Relaxed structures from a DFT study of these cases:
- the etch step (*Si)2(*SiF)SiF + F2(g) → (*Si)2SiF2 + *SiF2 (F2 breaking the Si-Si dimer bond; biaxially strained by +2%) on Si(100)-(2×1), with one F on each dimer atom
- the etch step F2(g) → F (on a further Si and a further Si) + F (on the site's own Si), with the surface's Si-Si parted (the first reaction of F2 near the Si-Si dimer bond of (*Si)2(*SiF)SiF; biaxially strained by +2%) on Si(100)-(2×1), with one F on each dimer atom

They can include metastable forms, forms that only their symmetry keeps from distorting, and reference structures, such as a clean host or a free molecule. Many lattices were held, and may come from another functional. Learned potentials proposed many of the starting structures, and made any amorphous part.

A slab (10 F, 16 H and 56 Si atoms), relaxed in r2SCAN+rVV10 with the first 32 atoms held:
82
Lattice="11.089 0 0 0 11.089 0 0 0 25" pbc="T T F"
H 0.822 0.822 6.004
H 6.364 0.82 6
H 1.951 1.951 6.004
H 7.497 1.952 6
H 3.594 3.594 6.004
H 9.137 3.592 6
H 4.723 4.723 6.004
H 10.269 4.724 6
H 0.82 6.364 6
H 6.366 6.366 6.004
H 1.952 7.497 6
H 7.495 7.495 6.004
H 3.592 9.137 6
H 9.138 9.138 6.004
H 4.724 10.269 6
H 10.267 10.267 6.004
Si 0 0 6.927
Si 5.545 0 6.927
Si 2.772 2.772 6.927
Si 8.317 2.772 6.927
Si 0 5.545 6.927
Si 5.545 5.545 6.927
Si 2.772 8.317 6.927
Si 8.317 8.317 6.927
Si 4.158 1.386 8.286
Si 9.703 1.386 8.286
Si 1.386 4.158 8.286
Si 6.931 4.158 8.286
Si 4.158 6.931 8.286
Si 9.703 6.931 8.286
Si 1.386 9.703 8.286
Si 6.931 9.703 8.286
Si 8.296 0.022 9.618
Si 5.567 2.751 9.619
Si 11.067 2.793 9.618
Si 8.337 5.523 9.618
Si 2.753 5.566 9.618
Si 0.022 8.296 9.618
Si 5.523 8.337 9.618
Si 2.794 11.067 9.618
Si 1.386 1.384 10.873
Si 4.161 4.16 10.874
Si 6.93 6.93 10.875
Si 9.705 9.705 10.873
Si 6.932 1.386 11.032
Si 9.701 4.157 11.03
Si 1.389 6.931 11.03
Si 4.159 9.702 11.032
Si 0.001 0 12.178
Si 2.774 2.77 12.168
Si 5.546 5.544 12.18
Si 8.317 8.318 12.169
Si 5.546 -0.001 12.406
Si 8.316 2.772 12.409
Si 0.001 5.544 12.399
Si 2.776 8.315 12.409
Si 9.768 1.321 13.642
Si 4.094 1.455 13.635
Si 1.452 4.09 13.627
Si 6.865 4.223 13.647
Si 4.228 6.865 13.648
Si 9.64 6.998 13.627
Si 6.998 9.634 13.638
Si 1.324 9.767 13.641
Si 2.249 0.529 14.807
Si 0.53 2.248 14.807
Si 5.017 3.297 14.818
Si 3.29 5.017 14.805
Si 7.804 6.069 14.808
Si 6.079 7.788 14.819
Si 10.564 8.84 14.806
Si 8.844 10.56 14.808
F 2.619 0.167 16.325
F 0.173 2.624 16.324
F 5.392 2.896 16.325
F 2.869 5.4 16.309
F 8.216 5.7 16.313
F 5.719 8.172 16.333
F 10.928 8.464 16.322
F 8.476 10.923 16.326
F 4.986 5.5 17.606
F 6.199 5.353 18.299

A slab (10 F, 16 H and 56 Si atoms), relaxed in r2SCAN+rVV10 with the first 32 atoms held:
82
Lattice="11.089 0 0 0 11.089 0 0 0 25" pbc="T T F"
H 0.822 0.822 6.004
H 6.364 0.82 6
H 1.951 1.951 6.004
H 7.497 1.952 6
H 3.594 3.594 6.004
H 9.137 3.592 6
H 4.723 4.723 6.004
H 10.269 4.724 6
H 0.82 6.364 6
H 6.366 6.366 6.004
H 1.952 7.497 6
H 7.495 7.495 6.004
H 3.592 9.137 6
H 9.138 9.138 6.004
H 4.724 10.269 6
H 10.267 10.267 6.004
Si 0 0 6.927
Si 5.545 0 6.927
Si 2.772 2.772 6.927
Si 8.317 2.772 6.927
Si 0 5.545 6.927
Si 5.545 5.545 6.927
Si 2.772 8.317 6.927
Si 8.317 8.317 6.927
Si 4.158 1.386 8.286
Si 9.703 1.386 8.286
Si 1.386 4.158 8.286
Si 6.931 4.158 8.286
Si 4.158 6.931 8.286
Si 9.703 6.931 8.286
Si 1.386 9.703 8.286
Si 6.931 9.703 8.286
Si 8.298 0.016 9.616
Si 5.559 2.766 9.619
Si 11.073 2.789 9.62
Si 8.34 5.52 9.621
Si 2.76 5.562 9.621
Si 0.017 8.296 9.616
Si 5.524 8.334 9.615
Si 2.787 11.074 9.62
Si 1.397 1.399 10.89
Si 4.155 4.159 10.904
Si 6.92 6.92 10.878
Si 9.704 9.702 10.884
Si 6.933 1.395 11.006
Si 9.719 4.165 11.03
Si 1.376 6.918 11.013
Si 4.154 9.697 11.017
Si 11.087 0.009 12.178
Si 2.754 2.8 12.212
Si 5.537 5.566 12.215
Si 8.31 8.296 12.176
Si 5.532 0.023 12.366
Si 8.332 2.763 12.383
Si 0.072 5.488 12.414
Si 2.744 8.319 12.378
Si 4.081 1.438 13.629
Si 9.802 1.355 13.647
Si 6.82 4.147 13.626
Si 4.132 6.849 13.645
Si 9.718 7.002 13.591
Si 7.042 9.719 13.591
Si 1.322 9.778 13.637
Si 1.598 4.178 13.743
Si 5.73 8.164 14.749
Si 2.234 0.542 14.806
Si 0.566 2.321 14.791
Si 8.125 5.737 14.772
Si 10.575 8.858 14.815
Si 8.876 10.604 14.812
Si 5.013 3.209 14.88
Si 3.558 5.132 15.223
F 6.991 7.001 15.319
F 8.613 5.27 16.201
F 4.798 5.685 16.206
F 5.276 8.683 16.172
F 2.605 0.165 16.321
F 0.157 2.619 16.315
F 5.556 2.697 16.301
F 10.909 8.472 16.333
F 8.469 10.923 16.328
F 2.439 5.285 16.367

A slab (10 F, 16 H and 56 Si atoms), relaxed in r2SCAN+rVV10 with the first 32 atoms held:
82
Lattice="11.089 0 0 0 11.089 0 0 0 22.5" pbc="T T F"
H 0.822 0.822 6.004
H 6.364 0.82 6
H 1.951 1.951 6.004
H 7.497 1.952 6
H 3.594 3.594 6.004
H 9.137 3.592 6
H 4.723 4.723 6.004
H 10.269 4.724 6
H 0.82 6.364 6
H 6.366 6.366 6.004
H 1.952 7.497 6
H 7.495 7.495 6.004
H 3.592 9.137 6
H 9.138 9.138 6.004
H 4.724 10.269 6
H 10.267 10.267 6.004
Si 0 0 6.927
Si 5.545 0 6.927
Si 2.772 2.772 6.927
Si 8.317 2.772 6.927
Si 0 5.545 6.927
Si 5.545 5.545 6.927
Si 2.772 8.317 6.927
Si 8.317 8.317 6.927
Si 4.158 1.386 8.286
Si 9.703 1.386 8.286
Si 1.386 4.158 8.286
Si 6.931 4.158 8.286
Si 4.158 6.931 8.286
Si 9.703 6.931 8.286
Si 1.386 9.703 8.286
Si 6.931 9.703 8.286
Si 8.298 0.019 9.62
Si 5.566 2.75 9.621
Si 11.083 2.788 9.617
Si 8.323 5.529 9.617
Si 2.751 5.566 9.621
Si 0.019 8.297 9.62
Si 5.529 8.323 9.617
Si 2.789 11.082 9.618
Si 1.405 1.404 10.909
Si 4.159 4.159 10.879
Si 6.914 6.913 10.909
Si 9.703 9.703 10.883
Si 6.932 1.385 11.031
Si 9.703 4.158 10.993
Si 1.385 6.931 11.032
Si 4.159 9.702 10.993
Si 0.006 0.005 12.184
Si 2.802 2.803 12.225
Si 5.516 5.514 12.227
Si 8.313 8.311 12.185
Si 8.344 2.78 12.378
Si 11.062 5.536 12.379
Si 2.781 8.342 12.379
Si 5.537 11.062 12.378
Si 9.764 1.318 13.641
Si 4.091 1.404 13.636
Si 1.404 4.091 13.638
Si 6.916 4.225 13.638
Si 4.226 6.913 13.64
Si 9.643 6.998 13.643
Si 7 9.643 13.642
Si 1.319 9.762 13.641
Si 2.237 0.507 14.827
Si 0.51 2.234 14.829
Si 7.809 6.081 14.83
Si 6.083 7.809 14.83
Si 10.559 8.848 14.81
Si 8.849 10.559 14.81
Si 5.673 2.644 14.883
Si 2.645 5.671 14.885
F 6.761 1.553 15.334
F 1.556 6.76 15.339
F 5.089 3.231 16.233
F 3.232 5.083 16.233
F 2.615 0.145 16.342
F 0.148 2.609 16.344
F 8.172 5.706 16.345
F 5.71 8.174 16.346
F 10.856 8.553 16.355
F 8.555 10.856 16.355
